Relaxed structures from a DFT study of the Si-terminated fluorite NiSi2(111) / 3.2 O atoms per nm² / Si-terminated fluorite NiSi2(111) junction

They can include metastable forms and reference structures, such as a clean host or a free molecule. Learned potentials proposed many of the starting structures, and made any amorphous part.

One of the parted halves (Ni20OSi41), relaxed in r2SCAN with the first 30 atoms held:
62
Lattice="6.5966 0 0 -3.2983 9.5214 0 0 0 38" pbc="T T F"
Si 5.505 1.903 26.668
Si 2.207 3.807 26.668
Si -1.092 5.711 26.668
Si 2.207 7.616 26.668
Si -1.092 9.52 26.668
Ni 1.107 1.903 27.445
Ni 4.406 3.807 27.445
Ni 1.107 5.711 27.445
Ni -2.191 7.616 27.445
Ni 1.107 9.52 27.445
Si 3.306 1.903 28.223
Si 0.008 3.807 28.223
Si 3.306 5.711 28.223
Si 0.008 7.616 28.223
Si -3.29 9.52 28.223
Si 1.107 1.903 29.777
Si 4.406 3.807 29.777
Si 1.107 5.711 29.777
Si -2.191 7.616 29.777
Si 1.107 9.52 29.777
Ni 3.306 1.903 30.555
Ni 0.008 3.807 30.555
Ni 3.306 5.711 30.555
Ni 0.008 7.616 30.555
Ni -3.29 9.52 30.555
Si 5.505 1.903 31.332
Si 2.207 3.807 31.332
Si -1.092 5.711 31.332
Si 2.207 7.616 31.332
Si -1.092 9.52 31.332
O 4.031 3.193 18.924
Si 3.178 1.72 19.058
Si 4.383 0.079 20.44
Si 1.167 1.925 20.437
Si 4.375 3.753 20.46
Si 1.113 5.71 20.505
Si -2.183 7.625 20.504
Ni 0.007 0.018 21.213
Ni 0.001 3.806 21.226
Ni 3.33 5.704 21.241
Ni 0.029 7.646 21.233
Ni 3.292 1.899 21.471
Si -1.067 5.732 21.925
Si 2.226 7.618 21.936
Si 5.502 1.904 21.963
Si 2.196 3.823 21.969
Si -1.109 9.51 21.981
Si 0.003 0.001 23.513
Si 0.003 3.812 23.515
Si 3.311 5.712 23.52
Si 0.013 7.617 23.52
Si 3.306 1.902 23.663
Ni -1.089 5.716 24.329
Ni 2.211 7.617 24.33
Ni 5.527 1.906 24.364
Ni 2.193 3.831 24.358
Ni -1.108 9.497 24.361
Si 1.112 1.905 25.114
Si 4.411 3.817 25.098
Si 1.103 5.726 25.109
Si -2.196 7.605 25.114
Si 1.112 9.516 25.1

One of the parted halves (Ni21OSi41), relaxed in r2SCAN with the first 30 atoms held:
63
Lattice="6.5966 0 0 -3.2983 9.5214 0 0 0 38" pbc="T T F"
Si 2.199 0 6.5
Si 5.497 1.904 6.5
Si 2.199 3.809 6.5
Si -1.099 5.713 6.5
Si 2.199 7.617 6.5
Ni 0 0 7.277
Ni 3.298 1.904 7.277
Ni 0 3.809 7.277
Ni 3.298 5.713 7.277
Ni 0 7.617 7.277
Si 4.398 0 8.055
Si 1.099 1.904 8.055
Si 4.398 3.809 8.055
Si 1.099 5.713 8.055
Si -2.199 7.617 8.055
Si 0 0 9.61
Si 3.298 1.904 9.61
Si 0 3.809 9.61
Si 3.298 5.713 9.61
Si 0 7.617 9.61
Ni 4.398 0 10.387
Ni 1.099 1.904 10.387
Ni 4.398 3.809 10.387
Ni 1.099 5.713 10.387
Ni -2.199 7.617 10.387
Si 2.199 0 11.165
Si 5.497 1.904 11.165
Si 2.199 3.809 11.165
Si -1.099 5.713 11.165
Si 2.199 7.617 11.165
Si 1.095 1.896 12.716
Si 4.408 3.815 12.723
Si 1.092 5.735 12.704
Si -2.193 7.612 12.731
Si 1.104 9.518 12.735
Ni 2.18 3.832 13.421
Ni 5.512 1.909 13.503
Ni -1.084 5.71 13.523
Ni 2.2 7.62 13.498
Ni -1.105 9.507 13.505
Si 3.287 1.921 14.198
Si 0.008 3.807 14.328
Si 3.303 5.72 14.271
Si 0.015 7.619 14.334
Si 3.29 9.515 14.321
Si 2.207 3.837 15.688
Si 5.508 1.904 15.9
Si -1.048 5.709 15.915
Si 2.209 7.596 15.9
Si -1.104 9.519 15.893
Ni 3.285 1.953 16.41
Ni 3.335 5.712 16.539
Ni 0.061 3.784 16.647
Ni 0.029 7.626 16.634
Ni 3.265 9.504 16.615
Si 4.477 3.801 17.32
Si -2.193 7.616 17.327
Si 4.35 0.072 17.394
Si 1.1 1.802 17.403
Si 1.134 5.74 17.405
Ni 2.328 3.784 17.925
O 3.944 0.606 18.933
Si 2.873 1.904 19.102

One of the parted halves (Ni20OSi41), relaxed in r2SCAN with the first 30 atoms held:
62
Lattice="6.5966 0 0 -3.2983 9.5214 0 0 0 38" pbc="T T F"
Si 5.505 1.903 26.668
Si 2.207 3.807 26.668
Si -1.092 5.711 26.668
Si 2.207 7.616 26.668
Si -1.092 9.52 26.668
Ni 1.107 1.903 27.445
Ni 4.406 3.807 27.445
Ni 1.107 5.711 27.445
Ni -2.191 7.616 27.445
Ni 1.107 9.52 27.445
Si 3.306 1.903 28.223
Si 0.008 3.807 28.223
Si 3.306 5.711 28.223
Si 0.008 7.616 28.223
Si -3.29 9.52 28.223
Si 1.107 1.903 29.777
Si 4.406 3.807 29.777
Si 1.107 5.711 29.777
Si -2.191 7.616 29.777
Si 1.107 9.52 29.777
Ni 3.306 1.903 30.555
Ni 0.008 3.807 30.555
Ni 3.306 5.711 30.555
Ni 0.008 7.616 30.555
Ni -3.29 9.52 30.555
Si 5.505 1.903 31.332
Si 2.207 3.807 31.332
Si -1.092 5.711 31.332
Si 2.207 7.616 31.332
Si -1.092 9.52 31.332
O 0.731 2.523 18.925
Si -0.12 3.999 19.055
Si 4.467 3.792 20.438
Si 1.088 5.638 20.441
Si 4.413 0.006 20.505
Si 1.079 1.964 20.458
Si -2.183 7.614 20.504
Ni 0.034 0.017 21.241
Ni 3.301 1.915 21.226
Ni 3.307 5.703 21.214
Ni 0.031 7.597 21.234
Ni -0.004 3.823 21.471
Si 2.228 7.626 21.938
Si -1.065 9.512 21.925
Si 5.496 1.899 21.969
Si 2.205 3.819 21.964
Si -1.107 5.734 21.982
Si 0.014 0.003 23.52
Si 3.303 1.903 23.515
Si 3.301 5.713 23.513
Si 0.013 7.619 23.521
Si 0.008 3.811 23.663
Ni 2.21 -0.001 24.329
Ni 2.212 7.619 24.33
Ni 5.493 1.883 24.358
Ni 2.229 3.809 24.364
Ni -1.108 5.738 24.362
Si 1.113 1.897 25.098
Si 4.41 3.809 25.114
Si 1.112 5.72 25.1
Si -2.196 7.631 25.113
Si 1.103 9.511 25.11

One of the parted halves (Ni20OSi41), relaxed in r2SCAN with the first 30 atoms held:
62
Lattice="6.5966 0 0 -3.2983 9.5214 0 0 0 38" pbc="T T F"
Si 2.199 0 6.5
Si 5.497 1.904 6.5
Si 2.199 3.809 6.5
Si -1.099 5.713 6.5
Si 2.199 7.617 6.5
Ni 0 0 7.277
Ni 3.298 1.904 7.277
Ni 0 3.809 7.277
Ni 3.298 5.713 7.277
Ni 0 7.617 7.277
Si 4.398 0 8.055
Si 1.099 1.904 8.055
Si 4.398 3.809 8.055
Si 1.099 5.713 8.055
Si -2.199 7.617 8.055
Si 0 0 9.61
Si 3.298 1.904 9.61
Si 0 3.809 9.61
Si 3.298 5.713 9.61
Si 0 7.617 9.61
Ni 4.398 0 10.387
Ni 1.099 1.904 10.387
Ni 4.398 3.809 10.387
Ni 1.099 5.713 10.387
Ni -2.199 7.617 10.387
Si 2.199 0 11.165
Si 5.497 1.904 11.165
Si 2.199 3.809 11.165
Si -1.099 5.713 11.165
Si 2.199 7.617 11.165
Si 1.105 1.907 12.718
Si 4.404 3.818 12.732
Si 1.096 5.728 12.719
Si -2.202 7.608 12.722
Si 1.106 9.516 12.734
Ni 5.521 1.906 13.468
Ni 2.184 3.835 13.471
Ni -1.093 5.717 13.503
Ni 2.204 7.618 13.503
Ni -1.111 9.502 13.474
Si 3.3 1.909 14.169
Si 6.594 0.001 14.318
Si -0.004 3.811 14.319
Si 3.304 5.716 14.311
Si 0.007 7.622 14.313
Si 2.183 3.832 15.85
Si 5.496 1.917 15.868
Si -1.078 5.725 15.895
Si 2.226 7.61 15.908
Si -1.108 9.519 15.862
Ni 3.286 1.921 16.36
Ni -0.004 0.014 16.606
Ni 0.001 3.801 16.619
Ni 3.321 5.695 16.598
Ni 0.026 7.637 16.592
Si 1.108 5.712 17.328
Si -2.191 7.626 17.328
Si 4.371 0.062 17.374
Si 1.162 1.891 17.396
Si 4.377 3.736 17.392
Si 3.172 2.098 18.775
O 4.023 0.624 18.907

One of the parted halves (Ni21OSi41), relaxed in r2SCAN with the first 30 atoms held:
63
Lattice="6.5966 0 0 -3.2983 9.5214 0 0 0 38" pbc="T T F"
Si 5.505 1.903 26.668
Si 2.207 3.807 26.668
Si -1.092 5.711 26.668
Si 2.207 7.616 26.668
Si -1.092 9.52 26.668
Ni 1.107 1.903 27.445
Ni 4.406 3.807 27.445
Ni 1.107 5.711 27.445
Ni -2.191 7.616 27.445
Ni 1.107 9.52 27.445
Si 3.306 1.903 28.223
Si 0.008 3.807 28.223
Si 3.306 5.711 28.223
Si 0.008 7.616 28.223
Si -3.29 9.52 28.223
Si 1.107 1.903 29.777
Si 4.406 3.807 29.777
Si 1.107 5.711 29.777
Si -2.191 7.616 29.777
Si 1.107 9.52 29.777
Ni 3.306 1.903 30.555
Ni 0.008 3.807 30.555
Ni 3.306 5.711 30.555
Ni 0.008 7.616 30.555
Ni -3.29 9.52 30.555
Si 5.505 1.903 31.332
Si 2.207 3.807 31.332
Si -1.092 5.711 31.332
Si 2.207 7.616 31.332
Si -1.092 9.52 31.332
Si -0.029 4.029 18.772
O 0.274 5.718 18.795
Ni 2.136 3.73 19.945
Si 4.478 3.811 20.222
Si 1.003 5.793 20.304
Si 1.124 1.837 20.496
Si -2.189 7.6 20.514
Si 1.106 9.509 20.522
Ni 3.271 5.695 21.158
Ni -3.278 9.515 21.221
Ni 3.333 1.907 21.26
Ni 0.02 3.801 21.319
Ni -0.002 7.63 21.295
Si 5.507 1.909 21.944
Si -1.118 5.695 21.915
Si 2.208 7.612 21.917
Si 2.216 0.006 21.972
Si 2.212 3.796 22.136
Si 0.011 0.002 23.515
Si 3.317 1.912 23.54
Si 3.293 5.709 23.475
Si 0.007 3.809 23.564
Si 0.004 7.617 23.55
Ni 2.21 0.011 24.342
Ni 5.507 1.899 24.342
Ni -1.112 5.716 24.323
Ni 2.215 7.614 24.32
Ni 2.211 3.81 24.401
Si 1.103 1.899 25.114
Si 4.411 3.809 25.12
Si 1.099 5.724 25.101
Si -2.192 7.625 25.105
Si 1.114 9.513 25.105

One of the parted halves (Ni21O2Si41), relaxed in r2SCAN with the first 30 atoms held:
64
Lattice="6.5966 0 0 -3.2983 9.5214 0 0 0 38" pbc="T T F"
Si 2.199 0 6.5
Si 5.497 1.904 6.5
Si 2.199 3.809 6.5
Si -1.099 5.713 6.5
Si 2.199 7.617 6.5
Ni 0 0 7.277
Ni 3.298 1.904 7.277
Ni 0 3.809 7.277
Ni 3.298 5.713 7.277
Ni 0 7.617 7.277
Si 4.398 0 8.055
Si 1.099 1.904 8.055
Si 4.398 3.809 8.055
Si 1.099 5.713 8.055
Si -2.199 7.617 8.055
Si 0 0 9.61
Si 3.298 1.904 9.61
Si 0 3.809 9.61
Si 3.298 5.713 9.61
Si 0 7.617 9.61
Ni 4.398 0 10.387
Ni 1.099 1.904 10.387
Ni 4.398 3.809 10.387
Ni 1.099 5.713 10.387
Ni -2.199 7.617 10.387
Si 2.199 0 11.165
Si 5.497 1.904 11.165
Si 2.199 3.809 11.165
Si -1.099 5.713 11.165
Si 2.199 7.617 11.165
Si 1.103 1.896 12.724
Si 4.41 3.82 12.72
Si 1.09 5.744 12.72
Si -2.206 7.626 12.725
Si 1.102 9.502 12.741
Ni 2.201 3.854 13.406
Ni 5.507 1.89 13.462
Ni -1.112 5.735 13.501
Ni 2.214 7.609 13.53
Ni -1.113 9.509 13.508
Si 3.293 1.932 14.186
Si 0.006 3.811 14.236
Si 3.305 5.714 14.412
Si 0.022 7.619 14.352
Si 3.275 9.517 14.369
Si 2.22 3.818 15.69
Si 5.438 1.9 15.879
Si -1.041 5.726 15.851
Si -1.107 9.475 15.903
Si 2.23 7.528 15.968
Ni 3.205 1.892 16.387
Ni -0.007 3.787 16.463
Ni 0.057 7.605 16.656
Ni 3.271 9.48 16.665
Ni 3.437 5.625 16.763
Si 1.006 1.895 17.303
Si -2.163 7.612 17.347
Si 4.338 0.093 17.463
Si 0.684 5.599 17.812
Ni 2.139 3.736 17.865
Si 4.959 4.405 18.13
Si 3.528 2.041 18.703
O -0.546 5.359 18.958
O 4.815 3.045 19.07

One of the parted halves (Ni20Si41), relaxed in r2SCAN with the first 30 atoms held:
61
Lattice="6.5966 0 0 -3.2983 9.5214 0 0 0 38" pbc="T T F"
Si 5.505 1.903 26.668
Si 2.207 3.807 26.668
Si -1.092 5.711 26.668
Si 2.207 7.616 26.668
Si -1.092 9.52 26.668
Ni 1.107 1.903 27.445
Ni 4.406 3.807 27.445
Ni 1.107 5.711 27.445
Ni -2.191 7.616 27.445
Ni 1.107 9.52 27.445
Si 3.306 1.903 28.223
Si 0.008 3.807 28.223
Si 3.306 5.711 28.223
Si 0.008 7.616 28.223
Si -3.29 9.52 28.223
Si 1.107 1.903 29.777
Si 4.406 3.807 29.777
Si 1.107 5.711 29.777
Si -2.191 7.616 29.777
Si 1.107 9.52 29.777
Ni 3.306 1.903 30.555
Ni 0.008 3.807 30.555
Ni 3.306 5.711 30.555
Ni 0.008 7.616 30.555
Ni -3.29 9.52 30.555
Si 5.505 1.903 31.332
Si 2.207 3.807 31.332
Si -1.092 5.711 31.332
Si 2.207 7.616 31.332
Si -1.092 9.52 31.332
Si 0.003 3.809 19.061
Si 1.062 2.012 20.409
Si 4.519 3.809 20.395
Si 1.062 5.607 20.408
Si 4.415 0.012 20.504
Si -2.184 7.608 20.503
Ni 0.029 0.021 21.221
Ni 3.311 1.92 21.207
Ni 3.309 5.704 21.208
Ni 0.029 7.604 21.221
Ni 0.01 3.812 21.506
Si 2.228 0.002 21.924
Si 2.227 7.624 21.925
Si 5.498 1.897 21.974
Si 2.224 3.812 21.967
Si -1.1 5.728 21.973
Si 3.306 1.907 23.502
Si 3.305 5.711 23.502
Si 0.007 7.62 23.505
Si -3.29 9.519 23.505
Si 0.014 3.809 23.675
Ni 2.208 0.001 24.326
Ni 2.208 7.617 24.326
Ni 5.491 1.878 24.361
Ni 2.232 3.809 24.371
Ni -1.106 5.739 24.361
Si 1.113 1.896 25.1
Si 4.412 3.809 25.114
Si 1.113 5.722 25.099
Si -2.198 7.633 25.109
Si 1.101 9.507 25.109
